Relaxed structures from a DFT study of Ti on In's site at the intrinsic stacking fault on (111) in InAs (F-43m)

They can include metastable forms, forms that only their symmetry keeps from distorting, and reference structures, such as a clean host or a free molecule. Many lattices were held, and may come from another functional. Learned potentials proposed many of the starting structures, and made any amorphous part.

A periodic cell with the fault and a point defect at one site (96 As, 95 In and 1 Ti atoms, charge +1), relaxed in r2SCAN:
192
Lattice="13.0058 -7.5089 0 0 15.0178 0 0 0 28.3332" pbc="T T T"
As 6.505 -3.755 2.65
As 10.836 -3.753 2.642
As 0 0 2.645
As 4.335 0 2.644
As 8.672 -0.001 2.649
As 2.167 3.754 2.644
As 6.505 3.756 2.643
As 10.836 3.753 2.649
As 0 7.511 2.65
As 4.335 7.511 2.649
As 8.669 7.508 2.649
As 2.168 11.261 2.642
In 8.673 -5.008 3.531
In 13.004 -5.004 3.522
In 6.503 -1.251 3.526
In 10.841 -1.253 3.531
In 4.338 2.504 3.521
In 8.669 2.501 3.531
In 2.168 6.257 3.526
In 6.5 6.257 3.531
In 10.838 6.257 3.526
In 0 10.015 3.531
In 4.336 10.015 3.531
In 2.168 13.763 3.522
As 13.003 -5.005 6.181
As 6.504 -1.253 6.185
As 10.844 -1.254 6.192
As 4.338 2.504 6.181
As 8.665 2.498 6.192
As 13.004 2.509 6.192
As 2.167 6.259 6.185
As 6.496 6.255 6.192
As 10.836 6.256 6.186
As 4.336 10.018 6.192
As 8.674 10.007 6.192
As 2.167 13.763 6.181
In 2.168 1.252 7.042
In 4.336 -2.494 7.072
In 8.673 -2.504 7.062
In 6.496 1.246 7.072
In 10.838 1.251 7.067
In 0.008 5.002 7.072
In 4.327 5.003 7.072
In 8.668 5.005 7.062
In 13.004 5.014 7.072
In 2.168 8.763 7.062
In 6.503 8.76 7.067
In 10.844 8.755 7.072
As 10.844 -6.262 9.738
As 4.335 -2.495 9.738
As 8.669 -2.503 9.72
As 6.496 1.247 9.738
As 2.167 1.251 9.702
As 10.838 1.251 9.727
As 0.007 5.002 9.738
As 4.328 5.002 9.738
As 8.671 5.006 9.72
As 2.167 8.759 9.72
As 6.502 8.76 9.727
As -0.001 12.522 9.738
In 6.504 -3.754 10.609
In 10.835 -3.753 10.602
In 0.014 0.008 10.619
In 4.32 0.009 10.619
In 8.67 -0.002 10.609
In 2.168 3.736 10.619
In 6.506 3.756 10.602
In 10.836 3.755 10.609
In 0.001 7.51 10.609
In 4.333 7.51 10.609
In 8.67 7.507 10.609
In 2.168 11.26 10.602
As 6.49 -3.741 13.274
As 10.831 -3.75 13.264
As 8.652 0.004 13.274
As 0.12 0.069 13.326
As 4.214 0.07 13.326
As 2.168 3.614 13.326
As 6.511 3.759 13.264
As 10.851 3.768 13.274
As 0.005 7.491 13.274
As 4.33 7.49 13.274
As 8.689 7.513 13.274
As 2.168 11.255 13.264
In 10.849 -6.239 14.172
In 8.663 -2.499 14.172
In 12.996 -2.522 14.172
Ti 2.166 1.251 14.153
In 6.491 1.269 14.172
In 10.838 1.251 14.165
In 4.345 4.987 14.172
In 8.679 5.01 14.172
In 2.168 8.752 14.172
In 6.503 8.76 14.165
In 0.021 12.515 14.172
In 4.314 12.516 14.172
As 2.168 1.252 16.647
As 10.837 -6.256 16.825
As 8.674 -2.505 16.828
As 13.004 -2.502 16.825
As 6.505 1.253 16.825
As 10.838 1.252 16.822
As 4.338 5.007 16.825
As 8.668 5.004 16.828
As 2.168 8.764 16.828
As 6.503 8.76 16.822
As 0.001 12.513 16.825
As 4.335 12.512 16.825
In 6.509 -3.756 17.714
In 10.839 -3.755 17.718
In -0.001 -0.001 17.686
In 4.337 -0.001 17.686
In 8.675 -0.004 17.714
In 2.168 3.757 17.686
In 6.503 3.754 17.718
In 10.833 3.753 17.714
In 0.002 7.515 17.714
In 4.334 7.515 17.714
In 8.667 7.505 17.714
In 2.168 11.264 17.718
As 0.016 0.009 20.339
As 4.32 0.009 20.338
As 2.168 3.737 20.338
As 10.836 -3.753 20.366
As 8.669 0.004 20.362
As 13.003 -0.003 20.362
As 6.505 3.756 20.366
As 10.842 3.754 20.362
As 4.338 7.506 20.362
As 8.672 7.512 20.362
As 2.168 11.261 20.366
As 6.499 11.263 20.362
In 13.004 -5.004 21.246
In 6.496 -1.247 21.232
In 4.338 2.504 21.246
In 2.168 6.249 21.232
In 10.847 6.262 21.231
In 2.168 13.764 21.246
In 8.669 -5.004 21.252
In 10.835 -1.25 21.252
In 8.674 2.506 21.252
In 6.507 6.259 21.252
In 0.001 10.009 21.252
In 4.335 10.008 21.252
As 8.669 -5.005 23.903
As 2.168 -1.251 23.898
As 10.836 -1.251 23.903
As 6.496 -1.248 23.887
As 0.001 2.502 23.898
As 4.335 2.502 23.898
As 8.672 2.504 23.903
As 2.168 6.25 23.887
As 6.505 6.258 23.903
As 10.845 6.261 23.887
As 0 10.01 23.903
As 4.335 10.01 23.903
In 10.838 -6.257 24.784
In 4.335 -2.503 24.784
In 8.665 -2.499 24.781
In 2.168 1.252 24.785
In 6.503 1.252 24.784
In 10.838 1.252 24.789
In 0 5.006 24.784
In 4.336 5.006 24.784
In 8.678 5.01 24.781
In 2.168 8.753 24.781
In 6.503 8.76 24.789
In 0.001 12.514 24.784
As 10.838 -6.258 27.438
As 4.336 -2.504 27.438
As 8.667 -2.501 27.436
As 2.168 1.252 27.438
As 6.504 1.252 27.438
As 10.838 1.252 27.443
As 0 5.007 27.438
As 4.336 5.007 27.438
As 8.674 5.008 27.436
As 2.168 8.756 27.436
As 6.503 8.76 27.443
As 0 12.515 27.438
In 6.503 -3.754 28.325
In 10.836 -3.753 28.317
In 0 0 28.322
In 4.336 0 28.321
In 8.671 0 28.325
In 2.168 3.755 28.321
In 6.506 3.756 28.318
In 10.839 3.755 28.325
In 0 7.509 28.325
In 4.336 7.509 28.325
In 8.671 7.509 28.325
In 2.168 11.26 28.317

A periodic cell with the fault and a point defect at one site (96 As, 95 In and 1 Ti atoms, charge +1), relaxed in r2SCAN:
192
Lattice="13.0058 -7.5089 0 0 15.0178 0 0 0 28.3332" pbc="T T T"
As 10.838 -3.752 2.649
As -0.001 0 2.646
As 4.336 -0.002 2.649
As 8.67 0 2.64
As 2.166 3.757 2.649
As 10.835 3.754 2.649
As 4.334 7.509 2.64
As 8.668 7.507 2.649
As 2.169 11.263 2.649
As 6.512 -3.76 2.653
As 6.492 3.749 2.654
As -0.001 7.521 2.654
In 8.682 -5.012 3.54
In 2.167 -1.251 3.521
In 6.507 -1.254 3.523
In 10.838 -1.246 3.523
In -0.001 2.503 3.521
In 4.323 2.497 3.54
In 8.665 2.501 3.523
In 2.167 6.263 3.523
In 6.498 6.255 3.523
In 10.838 6.258 3.521
In 0 10.026 3.54
In 4.34 10.01 3.523
As 8.685 -5.015 6.209
As 13.004 -4.999 6.186
As 2.172 -1.255 6.186
As 6.509 -1.257 6.182
As 10.837 -1.242 6.182
As 4.318 2.493 6.209
As 8.661 2.498 6.182
As 13.005 2.521 6.209
As 2.166 6.267 6.182
As 6.493 6.252 6.182
As 10.83 6.253 6.186
As 4.342 10.007 6.182
In 10.858 -6.27 7.074
In 4.344 -2.509 7.056
In 8.679 -2.502 7.066
In 13.005 -2.491 7.056
In 2.144 1.239 7.075
In 6.497 1.243 7.067
In 10.832 1.26 7.067
In 4.325 5.006 7.067
In 8.659 5 7.057
In 13.004 5.031 7.074
In 2.172 8.768 7.066
In 6.507 8.752 7.067
As 4.342 -2.508 9.711
As 8.686 -2.515 9.723
As 6.482 1.243 9.723
As 10.84 1.272 9.723
As -0.001 5.014 9.711
As 4.317 4.992 9.723
As 8.661 5.001 9.712
As 2.164 8.781 9.723
As 6.521 8.752 9.723
As 2.036 1.176 9.778
As 13.004 5.154 9.777
As 10.964 8.686 9.776
In 6.511 -3.76 10.617
In 10.86 -3.76 10.621
In 4.317 -0.018 10.621
In 8.67 0 10.619
In 2.143 3.748 10.621
In 6.492 3.748 10.617
In 10.83 3.777 10.622
In 0 7.519 10.617
In 4.335 7.508 10.619
In 8.685 7.491 10.622
Ti 13.002 7.508 10.629
In 2.173 11.286 10.621
As -0.001 -0.001 13.117
As 6.5 -3.753 13.273
As 10.838 -3.753 13.274
As 4.337 -0.001 13.274
As 8.671 0 13.275
As 2.168 3.756 13.274
As 6.506 3.755 13.274
As 10.837 3.753 13.274
As 0.001 7.505 13.273
As 4.336 7.508 13.275
As 8.669 7.507 13.274
As 2.169 11.262 13.274
In 10.833 -6.255 14.148
In 2.172 1.253 14.148
In 0 12.509 14.148
In 4.335 -2.504 14.17
In 8.664 -2.503 14.168
In 10.841 1.245 14.168
In 6.507 1.256 14.168
In 0 5.005 14.17
In 4.342 5.006 14.168
In 8.671 5.005 14.17
In 2.165 8.754 14.168
In 6.499 8.765 14.168
As 10.851 -6.264 16.807
As 4.341 -2.505 16.825
As 8.675 -2.504 16.824
As 2.159 1.245 16.806
As 6.503 1.25 16.824
As 10.84 1.253 16.824
As 0.002 5.01 16.825
As 4.335 5.005 16.824
As 8.669 5.003 16.825
As 2.17 8.762 16.824
As 6.507 8.759 16.824
As 0.002 12.527 16.806
In 6.509 -3.757 17.712
In 10.844 -3.757 17.702
In 0.002 0 17.721
In 4.334 -0.002 17.702
In 8.673 0 17.711
In 2.167 3.752 17.702
In 6.501 3.752 17.712
In 10.841 3.758 17.702
In 0.002 7.513 17.712
In 4.338 7.509 17.711
In 8.677 7.507 17.702
In 2.169 11.267 17.702
As 6.504 -3.754 20.363
As 10.84 -3.759 20.355
As 0.002 0 20.369
As 4.334 0.001 20.355
As 8.672 0 20.362
As 2.17 3.75 20.355
As 6.505 3.754 20.363
As 10.843 3.756 20.355
As 0.002 7.508 20.363
As 4.337 7.508 20.362
As 8.676 7.51 20.355
As 2.166 11.265 20.355
In 8.673 -5.006 21.245
In 2.172 -1.253 21.248
In 10.84 -1.255 21.243
In 6.502 -1.25 21.243
In 0.002 2.505 21.248
In 4.337 2.503 21.245
In 8.676 2.504 21.243
In 2.17 6.254 21.243
In 6.508 6.259 21.243
In 10.838 6.256 21.248
In 0.002 10.012 21.245
In 4.335 10.013 21.243
As 8.672 -5.006 23.899
As 2.17 -1.252 23.903
As 6.503 -1.251 23.899
As 10.84 -1.253 23.899
As 0.001 2.504 23.903
As 4.336 2.503 23.899
As 8.673 2.504 23.899
As 2.168 6.256 23.899
As 6.505 6.257 23.899
As 10.838 6.257 23.903
As 0.001 10.012 23.899
As 4.336 10.013 23.899
In 10.839 -6.257 24.784
In 4.338 -2.504 24.788
In 8.672 -2.503 24.781
In 2.17 1.252 24.784
In 6.505 1.252 24.781
In 10.84 1.251 24.781
In 0.002 5.007 24.788
In 4.337 5.006 24.781
In 8.671 5.005 24.788
In 2.169 8.76 24.781
In 6.504 8.761 24.781
In 0.002 12.514 24.784
As 10.838 -6.257 27.441
As 4.339 -2.504 27.446
As 8.672 -2.504 27.438
As 2.168 1.252 27.441
As 6.503 1.252 27.438
As 10.839 1.252 27.438
As 0.001 5.01 27.446
As 4.335 5.006 27.438
As 8.668 5.004 27.446
As 2.168 8.761 27.438
As 6.504 8.761 27.438
As 0.001 12.515 27.441
In 6.508 -3.757 28.326
In 10.839 -3.754 28.322
In 0.001 0 28.32
In 4.337 0.001 28.322
In 8.671 0 28.315
In 2.169 3.755 28.322
In 6.499 3.752 28.326
In 10.839 3.754 28.322
In 0.001 7.515 28.326
In 4.336 7.509 28.315
In 8.671 7.51 28.322
In 2.169 11.263 28.322

A periodic cell with the fault and a point defect at one site (96 As, 95 In and 1 Ti atoms, charge +1), relaxed in r2SCAN:
192
Lattice="13.0058 -7.5089 0 0 15.0178 0 0 0 28.3332" pbc="T T T"
In 8.672 0 -0.002
In 4.336 7.509 -0.002
As 6.5 -3.752 2.642
As 10.839 -3.755 2.643
As 0.001 0 2.645
As 4.337 0 2.642
As 2.169 3.754 2.643
As 6.508 3.756 2.642
As 10.839 3.754 2.642
As 0.001 7.504 2.642
As 8.671 7.509 2.643
As 2.169 11.263 2.643
As 8.672 0 2.652
As 4.336 7.509 2.652
In 8.669 -5.005 3.523
In 2.17 -1.252 3.526
In 6.503 -1.252 3.532
In 10.84 -1.253 3.532
In 0.001 2.504 3.526
In 4.339 2.504 3.523
In 8.673 2.504 3.532
In 2.168 6.256 3.532
In 6.505 6.257 3.532
In 10.839 6.257 3.526
In 0.001 10.008 3.523
In 4.336 10.013 3.532
As 8.668 -5.004 6.181
As 2.169 -1.252 6.183
As 6.504 -1.253 6.19
As 10.841 -1.251 6.19
As 0.001 2.504 6.183
As 4.339 2.504 6.181
As 8.67 2.504 6.19
As 2.167 6.258 6.19
As 6.504 6.256 6.19
As 10.838 6.257 6.183
As 0.001 10.008 6.181
As 4.337 10.013 6.19
In 10.837 -6.256 7.057
In 4.334 -2.502 7.072
In 8.674 -2.503 7.069
In 6.503 1.25 7.069
In 2.172 1.253 7.057
In 10.839 1.254 7.069
In 0.001 5.004 7.072
In 4.335 5.005 7.069
In 8.674 5.007 7.072
In 2.17 8.762 7.069
In 6.506 8.759 7.069
In 0.001 12.512 7.057
As 10.837 -6.256 9.716
As 4.334 -2.502 9.733
As 8.674 -2.504 9.729
As 6.501 1.249 9.729
As 2.17 1.253 9.716
As 10.838 1.255 9.729
As 0.001 5.003 9.733
As 4.332 5.005 9.729
As 8.673 5.007 9.733
As 2.169 8.764 9.729
As 6.506 8.758 9.729
As 0.001 12.513 9.716
In 6.504 -3.755 10.607
In 10.84 -3.761 10.615
In 0.001 0 10.585
In 4.33 0.003 10.615
In 8.671 0 10.611
In 2.168 3.748 10.615
In 6.503 3.754 10.607
In 10.845 3.759 10.615
In 0.001 7.51 10.607
In 4.336 7.509 10.611
In 8.678 7.512 10.615
In 2.163 11.268 10.615
As 6.503 -3.754 13.273
As 10.838 -3.762 13.29
As 0 0 13.253
As 4.328 0.004 13.29
As 8.67 0 13.278
As 2.167 3.747 13.29
As 6.503 3.755 13.273
As 10.845 3.758 13.29
As 0 7.509 13.273
As 4.335 7.509 13.278
As 8.677 7.513 13.29
As 2.161 11.267 13.29
In 10.852 -6.266 14.167
In 4.337 -2.504 14.156
In 8.668 -2.504 14.16
In 2.152 1.243 14.168
In 6.502 1.253 14.16
In 10.839 1.25 14.16
In -0.001 5.008 14.156
In 4.337 5.005 14.16
In 8.668 5.005 14.156
In 2.165 8.759 14.16
In 6.502 8.762 14.16
In 0 12.532 14.167
As 4.34 -2.506 16.819
As 8.681 -2.515 16.824
As 6.486 1.248 16.824
As 10.843 1.268 16.824
As -0.001 5.012 16.819
As 4.324 4.993 16.824
As 8.665 5.003 16.819
As 2.162 8.776 16.824
As 6.519 8.757 16.824
As 10.954 -6.324 16.874
As 2.052 1.185 16.875
As 0 12.649 16.874
In 6.509 -3.758 17.718
In 10.854 -3.755 17.719
Ti 0 0 17.68
In 4.326 -0.014 17.719
In 8.67 0 17.712
In 2.15 3.754 17.719
In 6.496 3.751 17.718
In 10.83 3.77 17.719
In 0 7.516 17.718
In 4.335 7.509 17.712
In 8.68 7.495 17.719
In 2.175 11.278 17.719
As 0 0 20.181
As 6.5 -3.753 20.367
As 10.831 -3.758 20.364
As 4.336 0.008 20.365
As 8.67 0 20.361
As 2.174 3.751 20.365
As 6.505 3.756 20.366
As 10.844 3.75 20.364
As 0 7.506 20.367
As 4.335 7.509 20.361
As 8.67 7.516 20.364
As 2.161 11.259 20.364
In 2.167 -1.251 21.218
In 0 2.503 21.218
In 10.839 6.258 21.218
In 8.664 -5.002 21.26
In 6.505 -1.252 21.253
In 10.837 -1.249 21.253
In 4.342 2.507 21.26
In 8.669 2.501 21.253
In 2.168 6.259 21.253
In 6.501 6.257 21.253
In 0 10.004 21.259
In 4.337 10.01 21.253
As 8.667 -5.004 23.907
As 10.835 -1.256 23.902
As 2.152 -1.243 23.871
As 6.5 -1.248 23.902
As 0 2.484 23.871
As 4.339 2.505 23.907
As 8.676 2.502 23.901
As 2.17 6.253 23.902
As 6.505 6.262 23.902
As 10.854 6.266 23.872
As 0 10.008 23.907
As 4.33 10.011 23.902
In 10.837 -6.257 24.782
In 4.326 -2.498 24.769
In 8.666 -2.502 24.792
In 10.839 1.247 24.792
In 2.17 1.252 24.782
In 6.507 1.254 24.792
In 0 4.994 24.769
In 4.34 5.007 24.792
In 8.681 5.011 24.769
In 2.167 8.756 24.792
In 6.5 8.763 24.792
In 0 12.513 24.782
As 10.84 -6.259 27.434
As 4.328 -2.499 27.425
As 8.669 -2.502 27.443
As 10.839 1.248 27.443
As 2.167 1.25 27.434
As 6.506 1.253 27.443
As 0.001 4.996 27.424
As 4.339 5.007 27.443
As 8.679 5.01 27.424
As 2.168 8.757 27.443
As 6.501 8.762 27.443
As 0.001 12.516 27.434
In 6.496 -3.75 28.319
In 10.838 -3.756 28.321
In 0.001 0 28.324
In 4.336 0.001 28.321
In 2.17 3.753 28.321
In 6.512 3.759 28.319
In 10.841 3.754 28.321
In 0.001 7.499 28.319
In 8.672 7.51 28.321
In 2.167 11.262 28.321

A periodic cell with the fault and a point defect at one site (96 As, 95 In and 1 Ti atoms, charge +1), relaxed in r2SCAN:
192
Lattice="13.0058 -7.5089 0 0 15.0178 0 0 0 28.3332" pbc="T T T"
In 6.506 -3.756 -0.003
In 10.832 -3.75 0.003
In 6.511 3.758 0.004
In 0.001 7.511 -0.003
In 2.169 11.255 0.003
As 0.015 0.008 2.621
As 4.321 0.008 2.622
As 8.669 0.004 2.645
As 13.004 -0.004 2.646
As 2.168 3.738 2.622
As 10.843 3.754 2.645
As 4.338 7.505 2.645
As 8.673 7.513 2.645
As 6.499 11.263 2.646
As 10.835 -3.753 2.651
As 6.507 3.756 2.652
As 2.168 11.26 2.651
In 8.668 -5.003 3.536
In 13.004 -5.005 3.529
In 6.496 -1.247 3.516
In 10.835 -1.25 3.536
In 4.338 2.504 3.529
In 8.675 2.505 3.536
In 2.169 6.248 3.516
In 6.507 6.26 3.536
In 10.847 6.262 3.516
In 0.001 10.008 3.536
In 4.335 10.008 3.536
In 2.168 13.764 3.529
As 8.669 -5.004 6.187
As 2.168 -1.25 6.181
As 6.497 -1.247 6.171
As 10.837 -1.25 6.187
As 0.002 2.503 6.181
As 4.335 2.503 6.181
As 8.673 2.505 6.187
As 2.168 6.25 6.171
As 6.506 6.259 6.187
As 10.846 6.262 6.171
As 0 10.01 6.187
As 4.336 10.01 6.187
In 10.839 -6.256 7.067
In 4.335 -2.503 7.067
In 8.665 -2.499 7.064
In 2.169 1.252 7.069
In 6.504 1.253 7.067
In 10.839 1.252 7.075
In 0 5.006 7.067
In 4.337 5.006 7.067
In 8.678 5.01 7.064
In 2.169 8.754 7.064
In 6.504 8.761 7.075
In 0.002 12.515 7.067
As 10.838 -6.258 9.72
As 4.336 -2.503 9.72
As 8.669 -2.501 9.719
As 2.168 1.252 9.722
As 6.504 1.251 9.72
As 10.839 1.252 9.728
As 0.001 5.007 9.72
As 4.335 5.007 9.72
As 8.673 5.008 9.718
As 2.168 8.758 9.719
As 6.503 8.761 9.728
As 0 12.515 9.72
In 6.504 -3.753 10.613
In 10.838 -3.753 10.605
In 0.001 0 10.61
In 4.336 0 10.609
In 8.67 -0.001 10.612
In 2.168 3.755 10.609
In 6.505 3.756 10.605
In 10.839 3.756 10.612
In 0.002 7.509 10.613
In 4.335 7.509 10.612
In 8.672 7.508 10.612
In 2.168 11.263 10.605
As 6.504 -3.753 13.277
As 10.839 -3.755 13.27
As -0.001 0 13.274
As 4.336 0 13.274
As 8.669 -0.003 13.276
As 2.167 3.755 13.274
As 6.502 3.754 13.271
As 10.837 3.756 13.276
As 0.002 7.509 13.277
As 4.332 7.509 13.276
As 8.672 7.507 13.276
As 2.168 11.264 13.27
In 10.838 -6.257 14.159
In 4.333 -2.503 14.159
In 8.674 -2.506 14.165
In 2.167 1.251 14.155
In 6.502 1.252 14.159
In 10.837 1.251 14.155
In -0.001 5.004 14.159
In 4.335 5.005 14.159
In 8.666 5.003 14.164
In 2.167 8.765 14.165
In 6.502 8.76 14.155
In 0.001 12.514 14.159
As 4.338 -2.503 16.827
As 8.682 -2.509 16.833
As 6.505 1.249 16.827
As 2.168 1.251 16.823
As 10.839 1.251 16.82
As 0.002 5.008 16.827
As 4.335 5.008 16.827
As 8.661 5 16.832
As 13.004 5.006 16.827
As 2.168 8.773 16.833
As 6.503 8.76 16.82
As 10.837 8.759 16.827
In 6.508 -3.756 17.701
In 10.852 -3.761 17.717
In 0.001 0 17.699
In 4.335 0.001 17.698
In 8.675 -0.003 17.7
In 6.492 3.748 17.716
In 2.169 3.754 17.698
In 10.835 3.752 17.701
In 0.001 7.514 17.701
In 4.335 7.514 17.7
In 8.667 7.506 17.701
In 2.169 11.278 17.717
As 6.511 -3.759 20.36
As 10.854 -3.764 20.385
As 4.342 -0.004 20.363
As 8.677 -0.006 20.359
As 6.488 3.745 20.384
As 2.168 3.761 20.363
As 10.831 3.75 20.359
As 0.001 7.517 20.36
As 4.334 7.516 20.359
As 8.664 7.503 20.359
As 12.999 7.504 20.364
As 2.168 11.281 20.385
In 6.513 -1.258 21.236
In 10.847 -1.252 21.243
In 2.168 -1.227 21.25
In 8.667 2.495 21.242
In 13.002 2.51 21.242
In 2.168 6.268 21.236
In 6.495 6.257 21.243
In 10.828 6.251 21.236
In 4.34 10.018 21.243
In 8.676 10.004 21.242
In 0.022 2.49 21.25
In 4.315 2.491 21.251
As 8.689 -5.012 23.9
As 6.509 -1.255 23.892
As 10.853 -1.264 23.9
As 8.652 2.496 23.9
As 6.488 6.244 23.9
As 2.168 6.264 23.892
As 10.832 6.253 23.893
As 0.004 10.03 23.9
As 4.332 10.03 23.9
As 2.167 -1.109 23.955
As 0.124 2.431 23.955
As 4.21 2.43 23.956
In 4.342 -2.484 24.796
In 8.679 -2.508 24.792
In 6.489 1.236 24.796
Ti 2.166 1.25 24.783
In 10.838 1.252 24.79
In 0.02 5.002 24.796
In 4.315 5.001 24.796
In 8.662 5.001 24.792
In 12.999 5.024 24.796
In 10.851 8.745 24.796
In 2.168 8.769 24.792
In 6.503 8.76 24.79
As 2.169 1.252 27.28
As 10.839 -6.25 27.442
As 8.668 -2.502 27.441
As 13 -2.506 27.443
As 6.504 1.259 27.443
As 10.839 1.251 27.439
As 4.343 5.002 27.443
As 8.674 5.007 27.442
As 2.168 8.757 27.441
As 6.504 8.76 27.439
As 0.007 12.51 27.442
As 4.33 12.51 27.442
In 4.339 -0.002 28.303
In 8.674 -0.001 28.33
In 2.168 3.757 28.303
In 10.837 3.753 28.33
In 4.336 7.511 28.33
In 8.67 7.508 28.33
In -0.001 15.016 28.301

A periodic cell with the fault and a point defect at one site (96 As, 95 In and 1 Ti atoms, charge +1), relaxed in r2SCAN:
192
Lattice="13.0058 -7.5089 0 0 15.0178 0 0 0 28.3332" pbc="T T T"
In 6.511 -3.758 -0.001
In 10.857 -3.757 0.002
In 4.321 -0.015 0.002
In 6.493 3.75 -0.001
In 2.147 3.752 0.002
In 10.83 3.774 0.002
In 0 7.52 -0.001
In 8.683 7.494 0.002
In 2.173 11.283 0.002
As 0 0.001 2.486
As 6.5 -3.753 2.648
As 10.831 -3.757 2.648
As 4.335 0.008 2.648
As 8.67 0.001 2.646
As 2.174 3.752 2.648
As 6.505 3.756 2.649
As 10.844 3.751 2.649
As 0 7.507 2.648
As 4.335 7.51 2.646
As 8.67 7.517 2.649
As 2.162 11.26 2.648
In 8.664 -5.001 3.543
In 2.17 -1.252 3.508
In 6.505 -1.252 3.536
In 10.838 -1.248 3.536
In 0 2.507 3.508
In 4.342 2.507 3.543
In 8.669 2.503 3.537
In 2.168 6.261 3.537
In 6.501 6.257 3.537
In 10.836 6.257 3.509
In 0 10.005 3.543
In 4.337 10.012 3.536
As 8.667 -5.004 6.191
As 10.836 -1.254 6.185
As 2.153 -1.243 6.161
As 6.501 -1.248 6.185
As 0 2.487 6.161
As 4.338 2.505 6.191
As 8.674 2.503 6.186
As 2.169 6.255 6.186
As 6.505 6.261 6.186
As 10.852 6.266 6.161
As 0 10.009 6.19
As 4.331 10.012 6.185
In 10.836 -6.255 7.068
In 4.327 -2.498 7.056
In 8.668 -2.501 7.075
In 10.839 1.249 7.075
In 2.17 1.253 7.068
In 6.506 1.254 7.075
In 0 4.997 7.056
In 4.339 5.008 7.075
In 8.679 5.011 7.056
In 2.168 8.758 7.075
In 6.5 8.763 7.075
In 0 12.513 7.068
As 10.84 -6.258 9.719
As 4.329 -2.499 9.71
As 8.669 -2.502 9.725
As 2.167 1.251 9.718
As 6.505 1.252 9.725
As 10.839 1.25 9.725
As 0 4.999 9.71
As 4.337 5.007 9.725
As 8.677 5.01 9.71
As 2.168 8.759 9.725
As 6.502 8.761 9.725
As 0 12.517 9.718
In 6.498 -3.751 10.608
In 10.839 -3.755 10.61
In 0.001 0 10.613
In 4.335 0.001 10.61
In 8.671 0 10.616
In 2.168 3.754 10.61
In 6.509 3.758 10.608
In 10.839 3.755 10.61
In 0.001 7.503 10.607
In 4.336 7.509 10.616
In 8.672 7.51 10.61
In 2.168 11.264 10.61
As 6.501 -3.753 13.27
As 10.839 -3.754 13.272
As 0 0 13.274
As 4.335 -0.001 13.272
As 8.671 0 13.276
As 2.166 3.754 13.272
As 6.505 3.756 13.27
As 10.837 3.755 13.272
As 0 7.506 13.27
As 4.335 7.509 13.276
As 8.671 7.508 13.272
As 2.168 11.264 13.272
In 10.837 -6.257 14.16
In 4.335 -2.503 14.164
In 8.67 -2.505 14.158
In 2.168 1.251 14.16
In 6.501 1.252 14.158
In 10.839 1.251 14.158
In 0 5.006 14.164
In 4.335 5.004 14.158
In 8.67 5.006 14.164
In 2.166 8.76 14.158
In 6.504 8.761 14.158
In -0.001 12.514 14.16
As 10.838 -6.257 16.824
As 4.339 -2.504 16.829
As 8.672 -2.504 16.822
As 2.169 1.252 16.824
As 6.502 1.252 16.822
As 10.839 1.253 16.822
As 0.001 5.01 16.829
As 4.335 5.005 16.822
As 8.668 5.005 16.83
As 2.168 8.762 16.822
As 6.505 8.761 16.822
As 0.001 12.515 16.824
In 6.509 -3.757 17.709
In 10.839 -3.754 17.705
In 0.001 0.001 17.701
In 4.336 0.001 17.705
In 8.671 0 17.699
In 2.169 3.755 17.705
In 6.499 3.752 17.709
In 10.839 3.755 17.705
In 0.001 7.515 17.709
In 4.336 7.509 17.699
In 8.672 7.51 17.705
In 2.169 11.264 17.705
As 6.513 -3.76 20.37
As 10.839 -3.751 20.365
As 0 0.001 20.361
As 4.337 -0.002 20.365
As 8.67 0.001 20.356
As 6.492 3.749 20.37
As 2.167 3.758 20.365
As 10.836 3.755 20.365
As 0 7.522 20.37
As 4.335 7.51 20.356
As 8.669 7.507 20.365
As 2.17 11.264 20.365
In 2.168 -1.25 21.237
In 6.508 -1.254 21.239
In 10.839 -1.245 21.239
In 0 2.504 21.237
In 8.666 2.501 21.239
In 2.168 6.264 21.239
In 6.499 6.255 21.239
In 10.839 6.258 21.238
In 4.34 10.01 21.239
In 8.683 -5.012 21.255
In 4.324 2.497 21.255
In 0 10.027 21.255
As 8.685 -5.014 23.924
As 2.174 -1.254 23.903
As 6.509 -1.256 23.899
As 10.838 -1.242 23.899
As -0.001 2.511 23.903
As 4.319 2.495 23.924
As 8.662 2.5 23.899
As 2.167 6.267 23.899
As 6.495 6.253 23.899
As 10.831 6.254 23.903
As 0 10.03 23.924
As 4.343 10.009 23.899
In 10.858 -6.268 24.791
In 4.345 -2.508 24.775
In 8.679 -2.501 24.783
In 2.147 1.241 24.791
In 6.498 1.245 24.783
In 10.834 1.26 24.783
In 0 5.018 24.776
In 4.327 5.007 24.783
In 8.66 5.001 24.776
In 2.172 8.769 24.783
In 6.507 8.754 24.783
In 0 12.54 24.791
As 4.341 -2.506 27.432
As 8.685 -2.514 27.44
As 6.484 1.245 27.44
As 10.842 1.271 27.44
As 0 5.015 27.432
As 4.32 4.994 27.44
As 8.663 5.002 27.432
As 2.164 8.78 27.44
As 6.521 8.755 27.44
As 10.961 -6.328 27.495
As 2.042 1.18 27.496
As -0.001 12.659 27.495
Ti 13.004 -7.508 28.323
In 8.67 0.001 28.33
In 4.335 7.509 28.33
